Relaxed point defects in TmCuW2O8 (P2/c)

Each is one defect in a periodic cell, named by the atoms that it adds and removes. Nearby atoms may have rearranged, and its site needn't be the most stable one. Unless it was free, the lattice is the bulk crystal's, which may come from another functional.

One interstitial C atom (CCu8O64Tm8W16, charge +2), loosely relaxed in r2SCAN:
97
Lattice="0.5577 5.8457 9.8354 -0.5577 5.8457 -9.8354 -9.9564 5.8457 0.0703" pbc="T T T"
O -5.348 9.328 -8.687
C -8.839 11.221 -8.305
Tm -1.518 6.98 -7.394
Cu -9.393 10.033 -7.019
O -5.845 10.99 -6.284
O -0.864 5.223 -6.141
O -3.239 6.709 -6.069
O -7.966 9.208 -5.953
O -3.045 9.394 -6.017
O -8.232 12.62 -5.991
O -5.56 8.154 -5.856
O -0.61 8.204 -5.866
W -1.494 4.011 -4.969
W -6.464 9.836 -5.044
W -3.947 7.775 -4.805
W -8.944 13.696 -4.751
O -4.886 9.451 -3.97
O -9.817 9.432 -3.856
O -2.477 8.339 -3.796
O -7.125 10.951 -3.798
O -2.023 5.174 -3.683
O -7.416 8.224 -3.739
O -4.612 6.602 -3.616
O -9.637 12.538 -3.55
Tm -3.754 4.76 -2.475
Cu -6.315 6.955 -2.498
Cu -1.371 7.106 -2.542
Tm -3.867 10.614 -2.462
Tm -8.838 10.766 -2.458
Cu -6.372 12.938 -2.491
O -2.997 6.585 -1.352
O -7.966 6.638 -1.319
O -3.051 12.439 -1.282
O -7.943 12.49 -1.294
O -5.564 5.026 -1.223
O -0.343 2.235 -1.068
O -0.325 8.114 -1.069
O -5.297 8.211 -1.079
O -5.329 14.082 -1.074
O -0.505 4.914 -1.028
O -0.493 10.785 -0.979
O -5.524 10.889 -1.05
O -2.877 3.559 -0.857
O -2.888 9.402 -0.908
O -7.85 9.461 -0.93
O -7.894 15.249 -0.869
W -8.651 7.874 -0.233
W -3.791 7.648 -0.148
W -3.767 13.533 -0.061
W -6.179 3.847 -0.022
W -8.758 13.5 -0.039
W -1.283 3.89 0.201
W -1.325 9.699 0.18
W -6.177 9.81 0.228
O -2.221 2.207 1.014
O -7.047 5.365 1.044
O -2.286 8.05 0.991
O -7.145 8.193 1.013
O -7.188 14.035 1.043
O -4.461 6.484 1.055
O -4.479 12.437 1.149
O -9.021 6.414 1.18
O -4.743 9.21 1.222
O -9.297 12.251 1.157
O 0.029 8.918 1.254
O -9.779 8.996 1.261
O -1.922 5.07 1.377
O -1.901 10.913 1.379
O -6.894 10.959 1.4
Cu -3.632 4.672 2.438
Tm -1.009 7.013 2.428
Tm -5.963 7.116 2.501
Cu -8.57 10.526 2.498
Cu -3.533 10.606 2.571
Tm -6.157 12.84 2.555
O -0.252 5.16 3.565
O -5.196 11.027 3.64
O -2.74 6.748 3.83
O -7.436 9.418 3.877
O -2.461 9.404 3.904
O -7.801 12.44 3.926
O -5.018 8.224 4.047
O -0.041 8.167 4.021
W -0.976 4.054 4.78
W -5.928 9.923 4.862
W -3.425 7.809 5.098
W -8.396 13.565 5.2
O -9.333 9.497 5.927
O -4.35 9.485 5.935
O -1.611 5.179 6.044
O -6.917 8.397 6.122
O -1.956 8.372 6.136
O -6.569 11.063 6.105
O -4.141 6.647 6.28
O -9.156 12.457 6.396
Cu -0.884 7.048 7.369
Tm -8.285 10.61 7.418

One interstitial C atom (CCu8O64Tm8W16, charge +4), loosely relaxed in r2SCAN:
97
Lattice="0.5577 5.8457 9.8354 -0.5577 5.8457 -9.8354 -9.9564 5.8457 0.0703" pbc="T T T"
Tm -1.585 6.738 -7.272
Cu -9.134 10.336 -7.282
O -0.789 4.974 -6.254
O -5.841 10.972 -6.257
O -3.377 6.634 -6.047
O -8.026 9.256 -5.958
O -3.064 9.35 -6.021
O -8.433 12.365 -5.969
O -0.648 8.131 -5.89
O -5.614 8.179 -5.878
W -1.546 3.89 -5.01
W -6.508 9.846 -5.03
W -4.009 7.792 -4.829
W -9.004 13.527 -4.718
O -4.921 9.465 -3.98
O -9.904 9.399 -3.861
O -2.218 5.048 -3.818
O -2.518 8.288 -3.815
O -7.15 10.996 -3.779
O -7.468 8.32 -3.719
O -4.775 6.686 -3.615
O -9.759 12.434 -3.491
Tm -4.013 4.933 -2.571
Cu -6.336 7.217 -2.46
Cu -1.445 7.177 -2.504
Tm -3.842 10.548 -2.463
Tm -8.804 10.632 -2.486
Cu -6.381 12.767 -2.512
O -7.971 6.604 -1.323
O -3.015 6.581 -1.332
O -8.006 12.48 -1.297
O -2.975 12.463 -1.308
O -0.279 8.211 -1.182
O -2.894 3.632 -1.08
O -5.22 8.289 -1.113
O -5.516 10.971 -1.1
O -5.347 13.94 -1.073
O -0.265 2.613 -0.972
O -5.556 5.02 -1.036
O -0.473 10.869 -0.992
O -7.797 15.3 -0.962
O -2.805 9.408 -0.92
O -7.79 9.487 -0.921
O -0.258 5.213 -0.697
W -8.594 7.794 -0.166
W -8.653 13.772 -0.237
W -3.767 7.687 -0.109
W -3.873 13.477 -0.128
W -1.561 3.72 0.114
W -6.188 3.954 0.24
W -1.262 9.744 0.153
W -6.143 9.863 0.171
C -9.616 11.094 0.543
O -2.155 8.032 0.929
O -7.079 8.168 0.937
O -2.105 2.217 1.019
O -7.144 13.975 1.015
O -4.637 3.408 1.1
O -4.488 6.6 1.12
O -4.658 9.304 1.119
O -9.301 12.231 1.07
O -4.43 12.356 1.116
O -9.376 6.908 1.161
O -9.553 9.996 1.198
O -9.72 14.87 1.214
O -2.057 4.996 1.278
O -6.979 5.062 1.397
O -1.929 10.857 1.385
O -6.866 10.969 1.373
Tm -6.189 6.973 2.539
Tm -1.133 7.023 2.532
Cu -3.567 10.395 2.52
Tm -6.089 12.76 2.536
Cu -3.572 4.794 2.566
Cu -8.338 10.649 3.096
O -0.296 5.167 3.59
O -5.212 10.885 3.608
O -2.789 6.511 3.798
O -7.369 9.108 3.779
O -2.433 9.165 3.764
O -7.763 12.414 3.908
O -5.002 8.049 3.988
O -0.018 8.094 3.988
W -0.967 3.976 4.761
W -5.904 9.73 4.801
W -3.423 7.658 5.055
W -8.397 13.599 5.141
O -9.284 9.415 5.875
O -4.313 9.357 5.866
O -6.909 8.155 6.046
O -1.896 8.186 6.004
O -6.577 10.842 6.044
O -1.55 5.067 6.076
O -4.111 6.546 6.28
O -9.141 12.495 6.375
Cu -0.883 6.935 7.282
Tm -8.32 10.667 7.345

One interstitial C atom (CCu8O64Tm8W16), loosely relaxed in r2SCAN:
97
Lattice="0.5577 5.8457 9.8354 -0.5577 5.8457 -9.8354 -9.9564 5.8457 0.0703" pbc="T T T"
O -5.397 9.09 -8.568
Tm -1.554 6.992 -7.412
Cu -9.104 10.529 -7.357
O -0.79 5.125 -6.266
O -5.743 10.964 -6.201
O -3.272 6.681 -5.988
O -7.949 9.333 -6.002
O -3.035 9.337 -5.962
O -8.3 12.482 -5.96
O -0.618 8.131 -5.817
O -5.552 8.164 -5.751
W -1.511 3.999 -5.07
W -6.471 9.859 -4.976
W -3.958 7.749 -4.724
W -8.956 13.561 -4.675
O -9.864 9.442 -3.92
O -4.882 9.448 -3.897
O -2.139 5.12 -3.802
O -7.154 11.002 -3.771
O -7.465 8.314 -3.739
O -2.47 8.302 -3.726
O -4.668 6.596 -3.532
O -9.688 12.423 -3.489
Cu -6.38 6.993 -2.503
Cu -1.366 7.045 -2.46
Tm -3.802 4.75 -2.435
Tm -8.809 10.569 -2.385
Tm -3.853 10.632 -2.421
Cu -6.38 12.836 -2.412
O -8.003 6.519 -1.339
O -2.97 6.569 -1.3
O -5.689 10.775 -1.293
O -8.054 12.432 -1.277
O -3.049 12.429 -1.323
O -0.314 8.281 -1.164
O -0.349 2.239 -1.07
O -0.645 10.916 -1.136
O -0.53 4.905 -1.038
O -5.474 5.005 -1.028
O -5.29 8.094 -1.042
O -5.326 14.01 -1.028
O -2.901 3.524 -0.869
O -7.906 9.261 -0.922
O -2.922 9.4 -0.88
O -7.833 15.289 -0.901
W -8.747 7.578 -0.086
W -3.718 7.661 -0.084
W -3.797 13.497 -0.085
W -8.785 13.589 -0.104
W -6.179 9.62 0.05
W -1.276 9.82 0.147
W -1.281 3.828 0.188
W -6.246 3.92 0.173
O -7.143 7.915 0.949
O -2.256 2.212 1.02
O -2.147 8.108 0.981
O -7.235 13.993 1.01
O -9.335 6.379 1.149
O -6.577 11.325 1.114
O -9.484 12.483 1.1
O -4.322 6.523 1.177
O -4.791 9.185 1.203
O -4.345 12.33 1.171
O -9.723 15.146 1.16
O -9.873 8.943 1.307
O -1.917 5.02 1.386
O -6.865 5.076 1.396
C -7.519 10.488 1.379
O -1.953 10.954 1.361
Cu -3.629 10.569 2.449
Cu -3.579 4.655 2.487
Tm -6.037 6.937 2.506
Tm -1.105 6.918 2.485
Tm -5.983 13.051 2.483
Cu -8.693 10.32 2.726
O -0.273 5.136 3.648
O -5.28 11.006 3.609
O -2.79 6.655 3.849
O -2.482 9.344 3.826
O -7.681 12.554 3.831
O -7.464 9.296 3.949
O -0.057 8.148 3.953
O -5.053 8.166 4.028
W -0.97 3.968 4.848
W -5.929 9.864 4.833
W -3.443 7.776 5.095
W -8.393 13.615 5.087
O -4.336 9.467 5.911
O -9.318 9.404 5.96
O -1.578 5.129 6.078
O -6.908 8.248 6.132
O -1.936 8.3 6.071
O -6.588 10.963 6.1
O -4.144 6.633 6.29
O -9.1 12.45 6.26
Cu -0.83 7.053 7.333
Tm -8.318 10.605 7.433

One interstitial C atom (CCu8O64Tm8W16, charge -2), loosely relaxed in r2SCAN:
97
Lattice="0.5577 5.8457 9.8354 -0.5577 5.8457 -9.8354 -9.9564 5.8457 0.0703" pbc="T T T"
O -10.222 11.233 -8.441
Tm -1.615 6.881 -7.421
Cu -9.07 10.338 -7.11
O -5.815 10.991 -6.202
O -0.937 5.155 -6.087
O -3.289 6.701 -6.017
O -7.982 9.255 -6.011
O -3.041 9.381 -5.96
O -8.444 12.449 -5.999
O -0.662 8.149 -5.881
O -5.565 8.173 -5.834
W -1.586 3.939 -4.973
W -6.5 9.851 -4.988
W -3.963 7.796 -4.765
W -9.013 13.582 -4.7
O -9.861 9.428 -3.931
O -4.902 9.479 -3.928
O -7.441 8.248 -3.827
O -7.246 10.925 -3.762
O -2.22 5.025 -3.678
O -2.487 8.299 -3.73
O -4.71 6.639 -3.584
O -9.744 12.458 -3.508
Cu -6.261 7.191 -2.482
Tm -3.975 4.774 -2.413
Cu -1.441 7.036 -2.382
Tm -3.782 10.571 -2.391
Cu -6.325 12.797 -2.42
Tm -8.983 10.591 -2.346
O -7.892 6.788 -1.514
O -0.269 2.701 -1.255
O -3.141 6.607 -1.312
O -7.998 12.457 -1.332
O -2.982 12.48 -1.316
O -5.177 8.431 -1.173
O -5.665 5.056 -1.091
O -0.693 5.276 -1.113
O -0.616 10.778 -1.07
O -5.438 11.099 -1.077
O -0.311 8.143 -1.028
O -7.666 9.599 -1.014
O -2.882 3.627 -0.928
O -2.781 9.406 -0.869
O -7.916 15.271 -0.808
W -8.664 7.837 -0.136
W -3.794 7.764 -0.089
W -8.731 13.501 -0.061
W -3.717 13.617 -0.122
W -1.21 4.009 0.094
W -6.165 9.927 0.11
W -6.239 3.943 0.209
W -1.227 9.756 0.289
C -9.267 6.443 0.775
O -2.088 2.302 0.933
O -7.052 8.257 0.941
O -2.246 8.077 1.016
O -7.112 13.948 1.019
O -4.531 6.641 1.11
O -4.692 9.323 1.114
O -9.63 9.394 1.106
O -9.244 12.241 1.149
O -4.696 3.481 1.151
O -4.368 12.539 1.161
O -6.879 5.092 1.413
O -1.932 5.107 1.357
O -2.128 10.858 1.407
O -6.836 11.02 1.376
O -9.867 14.689 1.391
Tm -0.971 6.971 2.375
Cu -3.581 4.732 2.493
Tm -6.227 7.002 2.465
Cu -3.681 10.449 2.518
Cu -8.522 10.517 2.474
Tm -6.058 12.812 2.531
O -0.228 5.13 3.591
O -5.239 10.947 3.646
O -2.716 6.634 3.777
O -7.439 9.243 3.782
O -7.782 12.448 3.848
O -2.527 9.309 3.865
O -5.041 8.078 3.966
O -0.096 8.128 3.998
W -0.928 4.008 4.799
W -5.954 9.752 4.803
W -3.433 7.686 5.04
W -8.419 13.588 5.099
O -4.36 9.372 5.888
O -9.264 9.45 5.936
O -6.878 8.146 6.019
O -6.648 10.823 6.049
O -1.579 5.119 6.057
O -1.951 8.198 6.054
O -4.134 6.535 6.239
O -9.161 12.486 6.316
Cu -0.778 7.18 7.451
Tm -8.257 10.813 7.561
O -4.686 8.257 8.749

One interstitial C atom (CCu8O64Tm8W16, charge -1, atomic moments summing to 0.8 μB), loosely relaxed in r2SCAN:
97
Lattice="0.5577 5.8457 9.8354 -0.5577 5.8457 -9.8354 -9.9564 5.8457 0.0703" pbc="T T T"
Cu -9.144 10.733 -7.38
Tm -1.794 7.003 -7.267
O -0.959 5.137 -6.187
O -5.793 10.934 -6.166
O -2.931 9.089 -6.073
O -3.458 6.491 -5.973
O -8.01 9.265 -6.004
O -0.554 8.04 -5.81
O -5.602 8.108 -5.821
O -8.234 12.32 -5.7
W -1.566 3.918 -5.035
W -6.517 9.784 -4.996
W -4.016 7.684 -4.716
W -8.963 13.508 -4.589
O -9.873 9.419 -3.953
O -4.869 9.394 -3.954
O -2.477 8.138 -3.774
O -7.462 8.169 -3.774
O -2.239 4.979 -3.743
O -7.197 10.8 -3.683
O -4.758 6.585 -3.501
O -9.723 12.408 -3.397
Tm -3.961 4.713 -2.408
Tm -3.886 10.582 -2.401
Cu -6.348 12.816 -2.356
Cu -1.426 7.002 -2.339
Cu -6.365 7.09 -2.337
Tm -8.96 10.504 -2.313
O -3.112 6.579 -1.26
O -8.032 6.691 -1.279
O -8.026 12.432 -1.25
O -2.994 12.486 -1.317
O -0.189 2.735 -1.232
O -0.63 10.907 -1.17
O -5.632 5.184 -1.095
O -0.261 8.258 -1.076
O -5.159 8.429 -1.125
O -5.545 11.115 -1.096
O -2.771 3.629 -0.968
O -0.619 5.318 -1.04
O -2.782 9.418 -0.95
O -7.691 9.495 -0.895
O -7.82 15.302 -0.889
W -3.73 7.795 -0.089
W -8.696 13.611 -0.076
W -3.689 13.633 -0.106
W -8.589 7.902 -0.035
W -6.155 3.966 0.145
W -1.191 4.027 0.094
W -1.216 9.847 0.164
W -6.103 9.958 0.198
O -0.027 0.845 0.697
O -2.135 2.345 0.95
O -2.099 8.134 0.961
O -6.904 8.293 0.979
O -7.04 13.987 0.959
O -4.61 3.5 1.106
O -4.564 9.497 1.101
O -4.414 12.541 1.123
O -4.473 6.788 1.192
O -9.619 9.359 1.166
O -9.339 12.557 1.234
O -9.639 15.242 1.18
O -6.736 5.053 1.427
O -1.941 5.081 1.383
O -1.978 10.95 1.365
O -6.916 11.019 1.41
C -8.849 6.58 1.503
Cu -3.597 4.669 2.504
Tm -6.271 6.944 2.528
Tm -1.122 6.897 2.474
Tm -6.112 12.808 2.522
Cu -8.536 10.461 2.57
Cu -3.568 10.523 2.585
O -0.254 5.042 3.604
O -5.287 10.908 3.614
O -2.806 6.518 3.826
O -7.437 9.147 3.835
O -2.493 9.209 3.805
O -0.08 8.112 3.945
O -7.803 12.416 3.858
O -5.056 8.061 3.988
W -0.93 3.885 4.801
W -5.954 9.745 4.814
W -3.455 7.662 5.062
W -8.431 13.565 5.1
O -4.338 9.381 5.858
O -1.692 4.975 5.99
O -1.941 8.162 6.024
O -9.302 9.42 5.972
O -6.628 10.876 6.038
O -6.884 8.226 6.165
O -4.171 6.551 6.283
O -9.181 12.469 6.321
Cu -0.771 7.161 7.477
Tm -8.281 10.694 7.466
O -4.593 8.39 8.68

One interstitial C atom (CCu8O64Tm8W16, charge +1, atomic moments summing to 1 μB), loosely relaxed in r2SCAN:
97
Lattice="0.5577 5.8457 9.8354 -0.5577 5.8457 -9.8354 -9.9564 5.8457 0.0703" pbc="T T T"
O -5.291 9.202 -8.665
C -8.862 11.231 -8.309
Tm -1.511 6.972 -7.385
Cu -9.407 10.049 -7.008
O -5.847 10.982 -6.291
O -0.876 5.228 -6.116
O -3.233 6.718 -6.055
O -3.044 9.4 -6.009
O -8.233 12.631 -5.987
O -0.612 8.21 -5.862
O -7.973 9.22 -5.947
O -5.563 8.148 -5.839
W -1.502 4.005 -4.953
W -6.464 9.835 -5.043
W -3.948 7.776 -4.789
W -8.946 13.702 -4.742
O -4.884 9.459 -3.962
O -2.478 8.345 -3.784
O -9.818 9.433 -3.85
O -7.13 10.951 -3.802
O -2.044 5.159 -3.665
O -7.417 8.225 -3.734
O -4.609 6.596 -3.61
O -9.645 12.538 -3.549
Cu -6.32 6.949 -2.497
Cu -1.384 7.09 -2.539
Tm -3.859 10.637 -2.456
Cu -6.353 12.954 -2.481
Tm -3.777 4.718 -2.448
Tm -8.829 10.774 -2.449
O -3.011 6.568 -1.352
O -5.596 5.039 -1.254
O -7.977 6.642 -1.322
O -3.043 12.441 -1.29
O -7.946 12.491 -1.3
O -0.338 2.255 -1.08
O -0.347 8.12 -1.07
O -5.305 8.206 -1.078
O -5.523 10.885 -1.051
O -5.252 14.071 -1.076
O -0.497 4.933 -1.027
O -0.521 10.792 -0.991
O -2.844 3.551 -0.851
O -2.906 9.396 -0.908
O -7.84 9.464 -0.931
O -7.958 15.25 -0.857
W -8.658 7.876 -0.231
W -3.802 7.636 -0.149
W -8.747 13.538 -0.061
W -6.149 3.857 -0.016
W -3.758 13.517 -0.022
W -1.273 3.899 0.2
W -1.334 9.698 0.174
W -6.176 9.807 0.228
O -2.183 2.203 1.023
O -7.086 5.368 1.021
O -4.469 6.464 1.048
O -2.296 8.043 0.986
O -7.149 8.193 1.015
O -7.185 14.041 1.038
O -9.049 6.431 1.17
O -4.748 9.191 1.223
O -9.272 12.283 1.163
O -4.437 12.365 1.173
O 0.011 8.925 1.261
O -9.761 9.014 1.256
O -1.914 5.078 1.379
O -1.897 10.913 1.382
O -6.881 10.963 1.399
Cu -3.63 4.64 2.416
Tm -0.995 7.019 2.411
Tm -5.97 7.095 2.49
Cu -8.563 10.571 2.499
Tm -6.128 12.866 2.52
Cu -3.534 10.609 2.564
O -0.249 5.17 3.569
O -5.199 11.032 3.636
O -2.737 6.748 3.815
O -7.448 9.428 3.872
O -2.462 9.404 3.898
O -7.778 12.456 3.913
O -5.029 8.219 4.031
O -0.045 8.16 4.029
W -0.975 4.058 4.779
W -5.933 9.927 4.851
W -3.43 7.809 5.079
W -8.391 13.565 5.193
O -9.333 9.502 5.933
O -4.353 9.484 5.916
O -1.612 5.185 6.04
O -6.914 8.395 6.119
O -1.965 8.368 6.133
O -6.581 11.063 6.093
O -4.143 6.645 6.259
O -9.156 12.46 6.389
Cu -0.884 7.05 7.366
Tm -8.277 10.606 7.44

One interstitial C atom (CCu8O64Tm8W16, charge +3, atomic moments summing to 0.9 μB), loosely relaxed in r2SCAN:
97
Lattice="0.5577 5.8457 9.8354 -0.5577 5.8457 -9.8354 -9.9564 5.8457 0.0703" pbc="T T T"
O -5.37 9.243 -8.659
C -8.813 11.158 -8.258
Tm -1.516 6.999 -7.379
Cu -9.44 9.782 -7.13
O -5.801 11.025 -6.279
O -0.83 5.224 -6.16
O -3.238 6.732 -6.055
O -3.042 9.417 -6.012
O -8.219 12.64 -5.995
O -7.963 9.303 -5.947
O -5.568 8.182 -5.843
O -0.608 8.216 -5.85
W -1.514 4.071 -4.966
W -6.438 9.889 -5.044
W -3.952 7.796 -4.795
W -8.94 13.704 -4.749
O -4.888 9.473 -3.961
O -9.857 9.446 -3.859
O -2.487 8.374 -3.785
O -7.092 11.001 -3.788
O -2.053 5.234 -3.701
O -7.432 8.281 -3.734
O -4.615 6.628 -3.602
O -9.619 12.529 -3.555
Cu -1.364 7.126 -2.567
Tm -3.764 4.793 -2.45
Cu -6.331 6.978 -2.499
Tm -3.86 10.629 -2.471
Tm -8.815 10.738 -2.465
Cu -6.379 12.913 -2.526
O -7.971 6.61 -1.292
O -2.987 6.593 -1.338
O -3.045 12.436 -1.296
O -7.945 12.472 -1.311
O -5.565 5.003 -1.16
O -0.348 2.185 -1.062
O -0.353 8.102 -1.077
O -5.354 14.043 -1.079
O -0.491 4.868 -1.034
O -5.324 8.16 -1.047
O -5.533 10.837 -1.046
O -0.525 10.792 -1.032
O -2.892 3.544 -0.853
O -7.874 9.416 -0.913
O -2.922 9.404 -0.908
O -7.906 15.235 -0.867
W -8.668 7.834 -0.199
W -3.798 7.634 -0.126
W -8.777 13.48 -0.07
W -3.762 13.5 -0.056
W -6.175 3.762 -0.033
W -1.358 9.724 0.135
W -1.288 3.858 0.191
W -6.2 9.777 0.233
O -2.241 2.183 1.016
O -2.279 8.068 0.992
O -7.185 8.163 1.044
O -7.218 14 1.049
O -7.038 5.308 1.124
O -4.435 6.451 1.076
O -9.322 12.254 1.143
O -4.46 12.366 1.127
O -9.036 6.303 1.232
O 0.055 8.962 1.193
O -4.776 9.16 1.243
O -9.814 8.917 1.268
O -1.908 5.047 1.367
O -6.897 10.948 1.396
O -1.901 10.92 1.359
Cu -3.627 4.663 2.411
Tm -1.028 7.001 2.421
Tm -5.933 7.144 2.508
Tm -6.102 12.837 2.541
Cu -8.535 10.619 2.552
Cu -3.536 10.609 2.55
O -0.24 5.183 3.573
O -5.185 11.036 3.647
O -2.729 6.78 3.836
O 0.025 8.289 3.9
O -7.431 9.448 3.896
O -2.473 9.45 3.915
O -7.78 12.507 3.896
O -5.012 8.248 4.068
W -0.974 4.07 4.785
W -5.919 9.944 4.878
W -3.417 7.837 5.107
W -8.385 13.617 5.182
O -9.336 9.505 5.932
O -1.595 5.208 6.047
O -4.344 9.503 5.962
O -6.924 8.428 6.136
O -1.925 8.396 6.116
O -6.548 11.105 6.117
O -4.124 6.667 6.285
O -9.142 12.486 6.349
Cu -0.876 7.051 7.328
Tm -8.267 10.616 7.403

One interstitial C atom (CCu8O64Tm8W16, charge +3, atomic moments summing to 0.9 μB), loosely relaxed in HSE06:
97
Lattice="0.5577 5.8457 9.8354 -0.5577 5.8457 -9.8354 -9.9564 5.8457 0.0703" pbc="T T T"
O -5.408 9.237 -8.646
C -8.809 11.153 -8.248
Tm -1.51 6.986 -7.378
Cu -9.445 9.726 -7.134
O -0.836 5.214 -6.16
O -5.825 11.049 -6.248
O -3.236 6.751 -6.06
O -7.966 9.318 -5.951
O -3.028 9.398 -6.003
O -8.225 12.65 -5.996
O -5.573 8.188 -5.839
O -0.602 8.215 -5.848
W -6.441 9.892 -5.05
W -1.52 4.075 -4.972
W -3.953 7.801 -4.807
W -8.942 13.703 -4.753
O -4.893 9.477 -3.977
O -9.874 9.435 -3.865
O -7.447 8.307 -3.754
O -2.507 8.389 -3.799
O -7.107 10.976 -3.799
O -2.058 5.225 -3.719
O -4.585 6.623 -3.628
O -9.588 12.515 -3.578
Cu -1.373 7.167 -2.565
Cu -6.391 12.928 -2.553
Tm -3.761 4.808 -2.454
Cu -6.319 7.028 -2.504
Tm -3.858 10.623 -2.476
Tm -8.818 10.737 -2.47
O -8.009 6.595 -1.261
O -3.024 6.58 -1.303
O -3.083 12.427 -1.268
O -7.979 12.454 -1.285
O -5.55 4.998 -1.124
O -5.35 14.051 -1.051
O -0.337 2.181 -1.039
O -0.487 4.832 -1.035
O -0.339 8.124 -1.046
O -5.312 8.172 -1.014
O -5.53 10.812 -1.046
O -0.515 10.77 -1.047
O -7.869 9.396 -0.916
O -2.916 9.404 -0.902
O -7.887 15.232 -0.868
O -2.895 3.544 -0.84
W -8.664 7.835 -0.191
W -3.796 7.64 -0.108
W -8.776 13.476 -0.06
W -6.174 3.759 -0.034
W -3.76 13.508 -0.049
W -1.347 9.726 0.12
W -1.286 3.843 0.188
W -6.197 9.771 0.231
O -2.244 2.184 1.016
O -2.268 8.077 0.985
O -7.189 8.174 1.047
O -7.044 5.298 1.14
O -4.432 6.48 1.092
O -9.338 12.269 1.132
O -4.471 12.395 1.121
O -7.24 14.008 1.052
O -9.016 6.292 1.247
O 0.063 8.977 1.186
O -4.782 9.16 1.239
O -1.855 5.047 1.35
O -9.819 8.882 1.258
O -1.86 10.934 1.321
O -6.878 10.957 1.362
Cu -3.614 4.64 2.421
Tm -1.028 6.997 2.424
Tm -5.939 7.153 2.514
Cu -3.542 10.581 2.533
Tm -6.11 12.842 2.541
Cu -8.541 10.579 2.562
O -0.269 5.195 3.598
O -5.222 11.049 3.662
O -2.719 6.805 3.844
O 0.045 8.312 3.881
O -7.414 9.424 3.907
O -2.468 9.444 3.926
O -7.778 12.539 3.896
O -5.005 8.251 4.078
W -0.974 4.064 4.785
W -5.919 9.942 4.876
W -3.414 7.84 5.108
W -8.385 13.628 5.18
O -9.345 9.492 5.926
O -1.601 5.181 6.04
O -4.348 9.5 5.959
O -6.944 8.448 6.127
O -1.929 8.419 6.099
O -6.546 11.085 6.107
O -4.084 6.658 6.27
O -9.105 12.475 6.322
Cu -0.879 7.071 7.311
Tm -8.259 10.61 7.385

One interstitial C atom (CCu8O64Tm8W16, charge +2), loosely relaxed in HSE06:
97
Lattice="0.5577 5.8457 9.8354 -0.5577 5.8457 -9.8354 -9.9564 5.8457 0.0703" pbc="T T T"
O -5.396 9.333 -8.669
C -8.834 11.241 -8.334
Tm -1.504 6.963 -7.4
Cu -9.347 10.03 -7.056
O -5.88 11.002 -6.26
O -0.862 5.207 -6.136
O -3.217 6.733 -6.065
O -7.957 9.181 -5.954
O -3.038 9.386 -5.999
O -8.241 12.635 -5.994
O -0.609 8.209 -5.866
O -5.554 8.153 -5.849
W -1.492 4.011 -4.978
W -6.47 9.829 -5.049
W -3.944 7.776 -4.813
W -8.95 13.695 -4.757
O -4.897 9.448 -3.98
O -9.828 9.421 -3.859
O -2.498 8.365 -3.804
O -7.144 10.92 -3.811
O -2.021 5.16 -3.698
O -7.437 8.238 -3.749
O -4.575 6.591 -3.64
O -9.609 12.524 -3.575
Tm -3.741 4.765 -2.482
Cu -6.288 7.014 -2.503
Cu -1.38 7.15 -2.547
Tm -3.863 10.595 -2.463
Tm -8.844 10.765 -2.467
Cu -6.378 12.95 -2.513
O -7.997 6.646 -1.309
O -3.035 6.57 -1.318
O -7.977 12.471 -1.272
O -5.542 5.011 -1.186
O -3.097 12.421 -1.246
O -0.336 2.233 -1.055
O -0.313 8.121 -1.052
O -5.518 10.867 -1.051
O -0.51 4.88 -1.029
O -5.281 8.231 -1.049
O -0.478 10.759 -0.989
O -5.328 14.087 -1.038
O -2.874 9.394 -0.898
O -7.841 9.457 -0.933
O -7.876 15.241 -0.876
O -2.889 3.555 -0.837
W -8.649 7.888 -0.241
W -3.788 7.654 -0.132
W -3.771 13.534 -0.05
W -6.184 3.845 -0.021
W -8.761 13.49 -0.03
W -1.287 3.878 0.199
W -1.304 9.694 0.173
W -6.166 9.811 0.231
O -2.224 2.205 1.015
O -7.054 5.386 1.03
O -2.279 8.056 0.99
O -7.151 8.217 1.011
O -7.206 14.035 1.036
O -4.465 6.518 1.068
O -9.305 12.255 1.146
O -8.997 6.433 1.173
O 0.04 8.908 1.241
O -9.786 8.966 1.24
O -4.742 9.214 1.217
O -4.493 12.474 1.162
O -1.875 5.07 1.363
O -1.853 10.919 1.351
O -6.864 10.98 1.368
Tm -1.001 7.016 2.433
Cu -3.623 4.654 2.458
Tm -5.973 7.127 2.504
Cu -8.579 10.483 2.501
Cu -3.536 10.578 2.555
Tm -6.178 12.849 2.569
O -0.286 5.175 3.593
O -5.231 11.039 3.658
O -2.727 6.773 3.84
O -7.423 9.4 3.889
O -2.458 9.4 3.923
O -7.819 12.451 3.931
O -0.047 8.17 4.035
O -5.014 8.224 4.057
W -0.98 4.051 4.783
W -5.928 9.923 4.863
W -3.425 7.812 5.101
W -8.402 13.569 5.201
O -9.341 9.487 5.919
O -4.361 9.479 5.936
O -1.613 5.157 6.044
O -6.938 8.414 6.109
O -1.976 8.399 6.134
O -6.568 11.045 6.099
O -4.102 6.63 6.261
O -9.124 12.444 6.38
Cu -0.902 7.068 7.341
Tm -8.279 10.604 7.403
